Relaxed structures: amorphous SiO2/HfO2 with an oxide layer of 75% Al and 25% U

Each slab has the added oxide between SiO2 below and HfO2 above. Learned potentials melted, quenched and relaxed it. DFT then relaxed only its middle, for up to 12 steps.

A slab (Al6Hf24O111Si24U2), relaxed in r2SCAN:
167
Lattice="10.5 0 0 0 10.5 0 0 0 29" pbc="T T F"
O 2.996 5.014 5.041
O 5.366 3.873 5.442
O 5.246 6.572 5.382
Si 4.455 5.193 5.744
O 0.257 4.085 6.005
O 7.318 8.254 5.976
Si 1.819 4.564 6.109
O 7.016 1.911 6.181
O 10.146 8.079 6.33
Si 5.887 7.631 6.467
O 3.101 0.407 6.562
O 2.465 3.141 6.63
Si 5.922 2.995 6.702
O 4.772 8.794 6.719
O 1.563 6.036 6.772
Si 8.675 8.676 6.814
O 8.685 10.321 6.863
O 2.119 8.527 7.148
Si 8.118 1.306 7.215
Si 0.922 7.451 7.211
Si 3.167 1.871 7.31
O 9.255 2.443 7.326
Si 3.418 9.474 7.295
O 4.248 5.209 7.402
O 4.739 2.2 7.458
Si 10.026 3.853 7.459
O 6.521 4.073 7.793
O 6.17 6.789 7.84
O 9.201 5.213 7.859
O 8.483 7.932 8.24
Si 5.619 5.339 8.312
O 7.323 1.287 8.629
O 0.644 3.569 8.613
O 0.328 7.123 8.705
O 2.486 1.594 8.766
Si 9.276 6.598 8.758
O 3.622 9.763 8.898
O 5.216 5.396 9.847
Si 7.367 0.57 10.113
O 8.529 6.152 10.132
Si 0.914 3.564 10.209
O 6.352 9.849 10.162
Si 2.522 1.198 10.313
Al 4.614 9.593 10.272
O 8.962 0.273 10.514
O 1.091 0.412 10.603
O 10.101 2.719 10.732
O 4.391 7.929 10.771
O 2.151 2.732 10.914
O 1.141 5.042 10.858
O 3.789 0.546 11.036
Si 10.217 1.115 11.078
Si 4.861 6.446 11.054
O 6.98 1.494 11.429
Si 7.869 6.264 11.605
O 6.293 6.523 11.82
O 3.662 5.636 11.861
Si 2.054 5.782 11.997
O 1.739 7.384 11.959
O 8.649 7.51 12.285
O 8.109 4.849 12.37
O 10.385 1.28 12.739
Si 6.803 1.217 13.003
Si 1.917 8.489 13.132
O 3.111 9.574 13.107
O 5.275 0.805 13.367
O 0.462 9.127 13.38
O 1.533 5.141 13.452
O 2.648 1.683 13.553
O 7.272 2.628 13.693
O 7.8 0.066 13.758
Si 3.742 0.438 13.756
Si 8.08 4.038 13.753
Hf 9.158 8.489 13.824
U 0.881 2.633 13.899
O 9.694 3.66 13.924
O 2.231 7.525 14.44
Al 1.08 6.192 14.854
O 9.911 6.766 14.851
O 7.64 7.663 14.997
O 7.716 4.852 15.067
O 4.912 7.843 15.31
O 3.722 0.264 15.352
O 10.367 1.594 15.534
O 1.468 3.482 15.633
O 9.406 9.614 15.726
U 8.376 0.631 15.918
Al 8.466 6.175 15.914
Si 6.366 7.958 15.943
O 7.049 1.763 16.231
Hf 3.174 7.769 16.294
O 1.603 6.346 16.553
O 6.64 9.451 16.624
O 1.825 9.261 16.711
Al 3.148 0.148 16.936
O 6.702 6.715 16.983
Hf 0.546 2.667 17.296
O 9.291 5.744 17.474
O 9.214 3.165 17.551
O 4.032 9.209 17.671
O 1.83 1.046 17.833
O 9.623 0.581 17.941
O 4.092 6.822 17.852
O 4.392 1.164 18.019
Al 0.56 6.143 18.087
O 4.272 4.058 18.33
O 1.072 4.369 18.324
O 10.333 7.864 18.274
Hf 0.596 9.677 18.262
Hf 5.803 10.021 18.443
Hf 5.702 5.669 18.486
Al 5.471 2.616 18.672
O 6.761 3.89 18.652
O 6.764 1.262 18.909
Hf 8.728 4.354 19.111
O 7.484 9.269 19.26
O 1.951 6.454 19.387
O 7.342 6.234 19.526
Hf 2.768 4.488 19.611
Hf 8.742 7.664 19.637
Hf 3.388 7.87 19.57
O 2.111 9.578 19.605
Hf 8.565 0.761 19.682
Hf 3.048 1.073 19.738
O 1.998 2.655 19.946
O 9.869 5.933 20.037
O 9.426 2.552 20.056
O 4.517 6.087 20.141
O 4.733 9.501 20.102
O 9.86 9.633 20.111
O 4.636 2.353 20.206
O 8.624 0.802 21.745
O 8.625 4.279 21.746
O 8.637 7.79 21.741
O 3.373 0.802 21.756
O 3.374 4.28 21.754
O 3.386 7.79 21.751
O 0.665 7.789 21.942
O 5.913 7.79 21.939
O 0.654 0.793 21.951
O 5.902 0.792 21.951
O 0.654 4.286 21.952
O 5.903 4.286 21.95
Hf 4.786 2.54 22.242
Hf 10.037 2.538 22.235
Hf 4.798 6.038 22.233
Hf 10.05 6.037 22.228
Hf 4.797 9.54 22.235
Hf 10.05 9.539 22.227
Hf 2.128 0.79 23.342
Hf 7.381 0.791 23.334
Hf 2.129 4.285 23.341
Hf 7.381 4.285 23.334
Hf 2.135 7.788 23.335
Hf 7.387 7.789 23.326
O 3.424 2.541 23.723
O 8.674 2.54 23.714
O 3.432 6.038 23.705
O 8.682 6.038 23.697
O 3.432 9.541 23.707
O 8.683 9.542 23.695
O 0.98 2.538 23.765
O 6.233 2.54 23.763
O 0.991 6.042 23.759
O 6.242 6.043 23.755
O 0.99 9.536 23.758
O 6.243 9.537 23.756

A slab (Al6Hf24O111Si24U2), relaxed in r2SCAN:
167
Lattice="10.5 0 0 0 10.5 0 0 0 29" pbc="T T F"
O 10.183 8.895 5.27
O 0.717 1.18 5.493
O 9.416 6.224 5.541
O 10.373 3.712 5.618
O 7.665 4.291 5.89
O 4.187 0.811 5.987
O 5.076 3.48 6.032
Si 9.2 7.764 6.036
Si 0.645 10.102 5.965
O 7.568 8.087 6.089
O 2.205 9.547 6.12
O 2.51 2.918 6.169
Si 9.216 4.729 6.194
Si 0.905 2.618 6.295
O 4.89 8.663 6.443
Si 3.995 2.358 6.561
Si 6.223 4.49 6.638
O 5.842 6.102 6.6
Si 3.746 9.859 6.661
Si 6.169 7.696 6.898
O 10.27 10.38 7.298
O 9.73 7.758 7.57
O 9.373 4.705 7.825
O 0.59 2.769 7.915
O 4.166 2.169 8.182
O 6.368 3.982 8.166
Si 9.988 9.17 8.312
O 3.679 10.112 8.281
O 6.127 0.39 8.463
O 6.428 7.874 8.522
Si 10.389 3.931 8.837
Si 4.596 0.791 8.944
O 0.977 9.071 8.932
O 8.571 9.499 8.989
Si 7.397 10.463 9.55
Si 6.359 4.653 9.625
O 1.034 4.694 9.704
O 5.015 5.636 9.695
O 8.073 1.384 9.787
Si 6.022 6.964 9.799
O 9.395 3.46 9.996
O 7.321 5.959 9.971
Si 1.37 8.665 10.439
O 4.308 1.007 10.499
O 1.332 7.07 10.558
Si 8.189 2.687 10.674
O 6.754 3.495 10.675
O 2.926 9.023 10.739
O 5.395 7.989 10.864
Si 1.001 5.601 11.058
O 7.066 9.933 11.086
O 0.307 9.363 11.391
O 9.99 5.565 11.682
Si 4.108 8.505 11.692
O 8.169 7.663 11.907
Si 4.002 0.953 12.066
O 8.585 2.455 12.219
O 2.091 5.218 12.213
Si 7.492 9.053 12.417
O 4.429 9.908 12.548
O 2.488 1.147 12.613
O 3.695 7.299 12.646
O 4.902 2.118 12.729
Si 9.175 6.603 12.654
Al 10.457 9.094 13.051
O 4.473 4.745 13.163
Si 3.232 5.84 13.205
O 8.763 9.823 13.253
O 10.238 7.443 13.487
O 8.271 5.594 13.552
O 6.383 8.822 13.563
Si 5.086 3.375 13.724
O 1.365 9.615 13.888
U 8.733 3.618 13.95
Si 2.187 0.443 14.083
O 6.691 3.371 14.101
O 0.064 3.688 14.351
O 2.862 6.168 14.733
Al 5.241 9.758 14.652
O 3.692 0.378 14.793
Al 8.291 10.453 14.878
O 6.563 0.432 14.984
O 8.952 1.621 14.978
O 1.512 1.423 15.182
O 4.643 3.041 15.243
O 8.559 3.719 16.145
O 4.53 8.805 16.094
Hf 6.662 2.144 16.209
O 8.885 9.549 16.182
Hf 3.295 1.966 16.292
Hf 0.001 2.548 16.286
U 2.657 7.582 16.389
O 1.831 3.416 16.471
O 1.686 9.237 16.512
O 1.238 6.361 16.917
O 5.117 1.191 17.08
O 7.68 1.167 17.594
O 0.026 1.086 17.729
O 9.377 6.387 17.691
O 6.525 3.437 17.808
O 3.523 6.248 17.816
O 2.9 0.756 17.902
O 3.744 3.61 17.987
O 10.39 3.786 17.981
Hf 1.94 4.708 18.083
Hf 8.383 4.748 18.096
O 6.562 5.814 18.118
O 6.692 9.105 18.074
Hf 8.695 9.845 18.113
Hf 4.784 9.715 18.181
Al 1.526 10.045 18.325
O 2.851 8.673 18.584
O 0.105 9.009 18.599
Al 5.257 4.518 18.654
Hf 10.135 7.171 19.323
Hf 6.929 1.977 19.411
Hf 6.752 7.354 19.408
Hf 3.463 2.08 19.514
Hf 10.394 2.163 19.49
O 8.525 3.183 19.537
O 1.726 3.204 19.575
Al 3.495 7.087 19.595
O 4.948 8.222 19.606
O 8.485 8.351 19.599
O 1.614 6.126 19.703
O 5.028 0.537 19.757
O 1.467 0.584 19.891
O 8.619 0.64 19.862
O 5.219 3.099 19.875
O 4.804 5.739 19.917
O 8.548 5.803 19.931
O 3.295 1.75 21.519
O 6.794 1.747 21.52
O 10.301 1.752 21.521
O 3.293 6.999 21.518
O 6.798 6.996 21.515
O 10.305 7.002 21.518
O 3.291 4.472 21.716
O 6.794 4.47 21.712
O 10.295 4.472 21.712
O 3.296 9.722 21.719
O 6.795 9.72 21.713
O 10.297 9.722 21.718
Hf 1.546 0.337 22.005
Hf 5.044 0.336 22.004
Hf 8.544 0.334 22.005
Hf 1.544 5.589 22.002
Hf 5.042 5.584 21.998
Hf 8.543 5.584 22
Hf 3.291 2.999 23.105
Hf 6.792 2.998 23.104
Hf 10.294 3.001 23.105
Hf 3.295 8.248 23.104
Hf 6.795 8.246 23.102
Hf 10.298 8.25 23.106
O 1.545 1.708 23.477
O 5.043 1.703 23.477
O 8.54 1.703 23.476
O 1.541 4.15 23.531
O 5.043 4.144 23.526
O 8.543 4.145 23.527
O 1.545 6.956 23.478
O 5.046 6.951 23.471
O 8.546 6.953 23.471
O 1.547 9.398 23.535
O 5.047 9.393 23.529
O 8.543 9.394 23.53

A slab (Al6Hf24O111Si24U2), relaxed in r2SCAN:
167
Lattice="10.5 0 0 0 10.5 0 0 0 29" pbc="T T F"
O 1.71 0.561 5.219
O 2.025 3.406 5.347
O 2.77 6.049 5.609
O 9.518 6.581 5.599
O 8.828 3.955 5.658
O 4.935 7.755 5.722
O 2.35 8.626 5.727
O 10.242 9.147 5.693
Si 1.447 2 5.94
O 10.325 1.927 6.063
Si 1.227 9.735 6.062
O 7.623 1.511 6.168
Si 3.375 7.465 6.177
Si 2.111 4.739 6.323
O 7.717 8.217 6.274
Si 8.882 2.516 6.435
Si 9.522 5.212 6.442
Si 9.323 7.994 6.381
Si 6.15 8.318 6.694
O 0.576 4.932 6.821
O 5.924 9.937 6.786
Si 6.875 0.625 7.334
O 2.175 1.933 7.397
O 3.033 4.495 7.618
O 1.116 10.161 7.652
O 8.635 5.38 7.809
O 3.365 7.484 7.803
O 9.944 7.774 7.887
O 8.842 2.826 8.033
O 5.944 7.46 8.073
O 8.086 10.448 8.179
O 5.98 1.523 8.326
Si 1.67 0.915 8.55
Si 8.258 4.146 8.784
Si 4.543 7.228 8.892
O 6.67 3.954 9.008
Si 3.373 4.449 9.213
Si 5.795 2.675 9.444
O 2.908 0.481 9.495
O 0.566 1.54 9.474
O 4.258 3.132 9.469
Si 10.14 7.909 9.461
O 4.252 5.787 9.563
Si 8.13 10.245 9.827
O 1.154 8.292 9.971
O 4.497 8.429 9.951
O 9.153 9.033 10.033
O 8.928 4.123 10.245
O 2.144 4.299 10.312
O 9.724 6.61 10.324
O 6.641 9.887 10.36
O 8.79 0.858 10.794
O 6.254 2.16 10.891
Al 10.454 1.163 11.001
Si 5.263 9.371 11.001
Si 2.863 0.633 11.094
O 4.271 0.05 11.565
Si 1.434 8.57 11.559
O 1.36 10.364 11.584
O 2.646 2.099 11.703
O 0.216 2.864 11.725
Si 1.835 3.509 11.719
Si 9.315 3.849 11.772
Si 9.573 6.758 11.951
O 2.875 8.269 12.097
O 5.534 8.482 12.317
Si 6.623 2.632 12.411
O 0.255 7.831 12.394
O 8.249 2.934 12.527
O 9.789 5.216 12.475
O 8.171 7.257 12.452
O 5.964 4.106 12.576
O 1.952 4.333 13.047
Al 4.123 7.741 13.271
O 6.182 1.473 13.443
Al 6.903 7.933 13.372
O 5.709 6.557 13.707
Si 5.734 4.906 14.009
O 3.025 6.756 14.217
O 7.315 9.325 14.271
O 4.291 4.381 14.472
Al 2.699 5.045 14.471
Al 6.969 0.445 14.682
O 2.297 1.165 14.738
O 4.183 8.879 14.692
O 6.985 4.477 14.953
U 3.672 0.269 15.457
O 7.897 1.607 15.528
O 5.55 0.198 16.003
Al 7.133 3.063 16.006
O 2.091 5.489 16.097
Hf 3.281 7.39 16.174
O 5.032 6.253 16.328
O 2.198 9.39 16.271
O 5.441 3.22 16.623
O 4.193 8.739 17.633
O 3.501 0.893 17.725
O 7.608 3.613 17.652
U 5.299 4.899 17.748
O 0.057 3.792 17.9
O 3.423 3.828 17.941
O 7.164 8.998 17.915
O 10.45 9.031 17.905
O 0.035 1.019 17.968
O 7.196 6.122 18.016
O 0.011 6.318 17.968
O 3.283 6.445 18.026
O 7.145 0.987 18.102
Hf 1.609 10.238 18.099
Hf 1.713 5.022 18.183
Hf 5.508 10.207 18.267
Hf 8.941 5.012 18.373
Hf 8.821 10.206 18.368
Hf 3.527 2.362 19.388
O 5.457 3.599 19.416
Hf 7.098 7.61 19.448
Hf 0.107 2.431 19.452
Hf 7.179 2.427 19.46
Hf 0.107 7.66 19.461
Hf 3.722 7.732 19.506
O 1.942 8.807 19.464
O 1.819 3.528 19.717
O 1.885 1.017 19.826
O 8.86 3.597 19.835
O 5.305 6.319 19.791
O 8.828 8.813 19.812
O 5.426 8.892 19.828
O 8.868 1.044 19.939
O 5.247 1.085 19.852
O 1.737 6.266 19.935
O 8.859 6.31 19.952
O 0.077 2.189 21.572
O 3.583 2.185 21.578
O 7.084 2.192 21.584
O 0.082 7.435 21.569
O 3.592 7.433 21.574
O 7.099 7.44 21.578
O 0.087 4.906 21.77
O 3.589 4.906 21.774
O 7.088 4.912 21.78
O 0.085 10.161 21.762
O 3.591 10.158 21.766
O 7.089 10.162 21.773
Hf 1.836 0.773 22.051
Hf 5.339 0.776 22.064
Hf 8.836 0.78 22.058
Hf 1.838 6.019 22.055
Hf 5.339 6.024 22.063
Hf 8.841 6.028 22.059
Hf 0.084 3.436 23.162
Hf 3.584 3.435 23.166
Hf 7.086 3.442 23.17
Hf 0.089 8.688 23.152
Hf 3.59 8.687 23.156
Hf 7.094 8.69 23.162
O 1.829 2.139 23.527
O 5.332 2.142 23.54
O 8.837 2.147 23.536
O 1.838 7.392 23.522
O 5.344 7.393 23.532
O 8.848 7.396 23.535
O 1.836 4.583 23.59
O 5.333 4.585 23.594
O 8.838 4.59 23.591
O 1.839 9.833 23.577
O 5.339 9.833 23.586
O 8.841 9.84 23.584

A slab (Al6Hf24O111Si24U2), relaxed in r2SCAN:
167
Lattice="10.5 0 0 0 10.5 0 0 0 29" pbc="T T F"
O 8.546 9.016 5.172
O 9.991 1.163 5.369
O 8.214 6.169 5.402
O 1.482 3.083 5.797
O 9.409 3.753 5.815
Si 7.879 7.685 5.936
Si 9.007 10.452 5.924
O 6.736 4.058 5.998
O 7.59 0.715 6.14
O 2.165 5.665 6.081
O 6.249 7.796 6.091
Si 10.462 2.546 6.158
Si 8.198 4.75 6.245
O 4.088 3.887 6.418
O 3.49 7.952 6.384
Si 2.477 4.132 6.566
O 5.176 10.099 6.607
Si 4.969 8.501 6.829
Si 5.566 3.624 7.046
Si 2.273 7.023 6.979
O 0.841 7.789 7.028
Si 6.334 0.602 7.159
O 9.816 9.944 7.249
O 5.664 2.043 7.359
O 8.616 7.689 7.373
O 10.492 2.224 7.741
Si 10.016 8.405 7.75
O 8.33 4.993 7.861
O 2.137 4.033 8.15
O 5.89 4.426 8.445
O 4.992 8.235 8.418
O 6.987 0.029 8.524
O 2.608 6.528 8.504
Si 7.31 4.896 9.126
Si 10.204 2.072 9.318
Si 2.384 5.152 9.315
O 10.434 8.069 9.267
O 8.697 1.553 9.399
Si 3.889 8.259 9.582
O 2.709 9.21 9.644
O 7.003 6.383 9.701
Si 7.823 0.297 9.86
O 0.708 1.093 10.147
O 10.222 3.435 10.178
O 8.683 9.491 10.224
O 3.632 4.832 10.288
O 1.164 5.447 10.326
O 7.388 3.884 10.426
O 4.582 7.371 10.726
Si 9.884 8.525 10.695
Si 6.102 6.81 11.001
Si 0.665 4.185 11.245
O 7.119 0.616 11.298
O 4.913 3.062 11.585
O 2.035 3.308 11.575
O 0.445 9.443 11.58
Si 0.45 0.6 11.672
Si 6.325 3.912 11.67
Si 3.542 3.958 11.674
O 9.57 7.29 11.657
O 5.868 5.442 11.871
O 6.898 7.847 11.863
O 9.517 1.206 12.164
O 3.322 9.358 12.466
Si 8.134 0.427 12.594
O 10.464 4.749 12.559
O 1.489 0.739 12.897
Al 10.417 6.438 12.933
O 7.041 3.49 13.066
O 3.567 4.7 13.139
O 8.606 9.515 13.112
Al 7.936 7.941 13.223
O 1.582 6.998 13.257
U 1.991 9.266 13.601
O 7.35 1.044 13.86
Al 3.005 6.168 13.921
O 9.245 7.05 14.139
Si 6.767 2.458 14.267
O 3.979 7.558 14.385
O 6.751 7.778 14.506
O 5.198 2.298 14.738
O 5.196 9.866 14.748
O 0.699 9.152 14.938
Si 5.324 8.269 14.957
O 2.415 5.295 15.348
O 5.119 5.386 15.522
O 7.623 2.903 15.582
Hf 3.969 3.879 15.613
O 2.939 9.604 15.786
Hf 4.329 0.703 15.878
O 2.816 2.103 15.871
O 10.049 5.229 15.888
Al 9.159 6.849 15.892
Al 8.566 4.287 16.098
O 7.689 5.773 16.111
Al 6.105 6.192 16.661
O 5.571 7.964 16.661
O 0.25 7.374 16.932
Hf 1.286 5.483 17
O 5.318 3.224 17.234
O 5.813 0.447 17.305
O 8.403 7.809 17.316
U 1.686 9.14 17.33
O 0.685 0.438 17.378
O 0.546 3.604 17.426
O 2.735 7.36 17.547
O 8.307 0.452 17.602
O 2.994 4.126 17.555
O 3.248 0.453 17.72
O 8.381 3.746 17.749
Hf 1.936 2.2 17.813
Hf 7.088 2.179 17.848
Hf 7.141 9.269 17.809
O 5.522 5.857 18.328
O 0.434 5.686 18.929
Hf 4.487 3.987 18.987
Hf 9.608 7.273 19
Hf 4.238 7.376 19.019
O 0.408 9.042 18.973
Hf 9.772 0.451 19.063
Hf 9.827 3.902 19.119
Hf 4.611 0.396 19.166
O 5.667 9.073 19.151
O 0.47 2.068 19.346
O 5.78 2.112 19.393
O 3.21 2.268 19.467
O 3.136 9.143 19.471
O 8.383 9.157 19.505
O 8.438 2.085 19.55
O 3.348 5.668 19.624
O 8.504 5.695 19.575
O 4.353 0.402 21.179
O 9.605 0.404 21.187
O 4.352 3.906 21.18
O 9.602 3.907 21.187
O 4.354 7.404 21.179
O 9.605 7.403 21.186
O 1.825 0.409 21.378
O 7.077 0.411 21.378
O 1.824 3.908 21.376
O 7.077 3.91 21.379
O 1.826 7.408 21.377
O 7.078 7.41 21.38
Hf 2.939 2.16 21.663
Hf 8.191 2.16 21.67
Hf 2.941 5.658 21.664
Hf 8.192 5.659 21.672
Hf 2.942 9.158 21.664
Hf 8.193 9.16 21.671
Hf 0.357 0.408 22.771
Hf 5.604 0.408 22.764
Hf 0.357 3.908 22.77
Hf 5.605 3.908 22.765
Hf 0.357 7.408 22.77
Hf 5.605 7.408 22.765
O 4.31 2.157 23.134
O 9.561 2.16 23.143
O 4.312 5.66 23.135
O 9.562 5.66 23.146
O 4.311 9.156 23.137
O 9.563 9.156 23.144
O 1.503 2.159 23.191
O 6.751 2.159 23.192
O 1.505 5.657 23.19
O 6.752 5.658 23.192
O 1.504 9.159 23.19
O 6.751 9.161 23.192

A slab (Al6Hf24O111Si24U2), relaxed in r2SCAN:
167
Lattice="10.5 0 0 0 10.5 0 0 0 29" pbc="T T F"
O 1.194 2.421 5.205
O 9.444 0.815 5.564
O 3.773 2.955 5.63
O 1.853 4.984 5.588
O 1.628 7.661 5.683
O 5.391 8.342 5.839
Si 2.246 3.444 5.923
O 3.962 6.274 5.909
O 7.312 9.922 5.864
O 5.031 0.62 5.979
Si 0.433 1.247 6.027
O 1.341 10.381 5.984
O 9.752 8.802 6.153
Si 2.404 6.354 6.278
O 6.418 5.698 6.41
Si 0.856 8.887 6.421
Si 8.786 10.09 6.416
Si 4.861 2.137 6.537
O 6.269 3.005 6.549
Si 5.823 9.786 6.452
Si 5.295 6.881 6.553
Si 6.443 4.4 7.402
O 0.125 1.775 7.53
O 2.088 3.343 7.522
O 2.34 6.485 7.907
O 1.108 8.76 8.019
O 8.699 10.322 8.032
O 4.353 1.982 8.088
O 5.719 9.681 8.081
O 5.27 7.155 8.154
O 5.158 4.375 8.398
O 7.704 4.504 8.433
Si 0.986 2.712 8.51
Si 1.553 7.498 8.92
Si 5.941 8.342 9.01
O 0.121 3.906 9.157
Si 4.976 2.991 9.26
O 7.543 8.269 9.252
Si 8.421 9.641 9.466
O 1.631 1.758 9.618
O 0.419 6.509 9.671
Si 7.951 3.669 9.813
O 6.441 2.99 10.013
O 2.449 8.134 10.117
O 8.848 2.346 10.173
O 9.836 9.289 10.169
Si 10.376 5.067 10.26
O 5.239 8.617 10.442
O 7.606 0.13 10.497
O 3.949 2.71 10.464
O 8.762 4.891 10.6
Si 2.72 1.699 10.791
O 3.104 0.128 10.986
Si 8.344 1.335 11.381
Si 2.521 9.162 11.359
O 0.675 4.596 11.581
Si 10.003 9.439 11.796
Si 5.354 8.774 12.041
O 9.552 0.492 12.119
O 2.081 2.287 12.131
O 1.109 9.281 12.119
O 7.589 2.295 12.443
O 9.149 8.306 12.495
O 3.661 8.517 12.46
Si 1.355 3.626 12.689
O 6.319 7.724 12.713
O 5.596 10.263 12.678
O 5.28 4.382 13.256
O 2.498 4.614 13.289
Al 7.942 7.375 13.335
O 8.054 5.619 13.486
Hf 7.205 3.923 13.637
O 0.344 3.043 13.781
Si 3.944 4.798 14.041
Al 3.532 8.093 14.324
Si 5.561 10.418 14.311
O 3.782 6.375 14.457
O 5.046 1.374 14.894
O 4.709 9.206 14.893
O 7.067 0.007 14.951
O 8.178 7.99 14.982
O 8.534 2.476 15.139
O 2.017 8.366 15.13
O 10.053 10.438 15.331
O 3.652 3.91 15.392
Hf 10.442 2.08 15.482
O 10.42 6.571 15.472
O 6.636 3.944 15.567
O 1.915 0.966 15.662
Al 8.45 9.726 15.789
Al 1.193 9.792 15.857
U 1.635 5.877 16.006
Hf 6.797 1.853 16.118
O 0.94 4.045 16.089
Hf 3.461 2.155 16.287
Al 8.915 7.083 16.319
Al 7.291 4.702 17.03
O 3.179 5.997 17.15
O 8.01 0.621 17.198
O 8.576 8.578 17.214
O 5.139 2.008 17.423
O 8.761 5.674 17.41
O 6.166 5.886 17.519
O 0.811 9.241 17.454
O 10.437 1.953 17.624
O 7.321 3.096 17.822
O 3.371 9.841 17.882
O 2.63 2.742 17.97
O 0.915 6.099 18.078
O 6.01 9.561 18.521
Hf 8.648 1.885 18.767
Hf 7.933 9.137 18.982
Hf 1.134 2.558 19.157
Hf 2.775 6.008 19.178
O 9.673 3.668 19.34
Hf 0.548 9.338 19.333
O 9.34 0.023 19.432
Hf 5.501 2.704 19.375
O 4.292 4.602 19.403
Hf 10.011 5.703 19.39
Hf 5.861 6.029 19.402
O 4.296 7.369 19.363
O 9.597 7.763 19.485
U 4.262 9.597 19.472
O 7.013 1.281 19.849
O 1.539 0.684 19.881
O 4.335 1.032 19.854
O 1.538 4.503 19.939
O 1.864 7.837 19.945
O 6.821 4.296 19.976
O 7.012 7.632 19.978
O 5.598 2.549 21.567
O 0.349 2.551 21.566
O 0.347 6.052 21.565
O 5.597 6.052 21.566
O 5.597 9.55 21.565
O 0.348 9.553 21.564
O 2.877 2.543 21.762
O 8.126 2.545 21.763
O 2.876 6.042 21.762
O 8.126 6.043 21.764
O 2.876 9.543 21.762
O 8.126 9.543 21.761
Hf 7.013 0.793 22.049
Hf 1.763 4.293 22.05
Hf 1.764 7.794 22.048
Hf 1.763 0.794 22.051
Hf 7.013 4.295 22.051
Hf 7.013 7.794 22.05
Hf 9.6 6.044 23.15
Hf 4.349 9.542 23.15
Hf 4.349 2.543 23.152
Hf 9.6 2.544 23.152
Hf 4.348 6.043 23.151
Hf 9.599 9.543 23.151
O 0.395 0.798 23.524
O 5.645 0.795 23.522
O 0.395 4.299 23.52
O 5.644 4.298 23.523
O 0.395 7.799 23.521
O 5.644 7.798 23.523
O 3.204 0.792 23.576
O 8.454 0.793 23.575
O 3.203 4.292 23.576
O 8.454 4.293 23.579
O 3.204 7.792 23.574
O 8.454 7.793 23.576
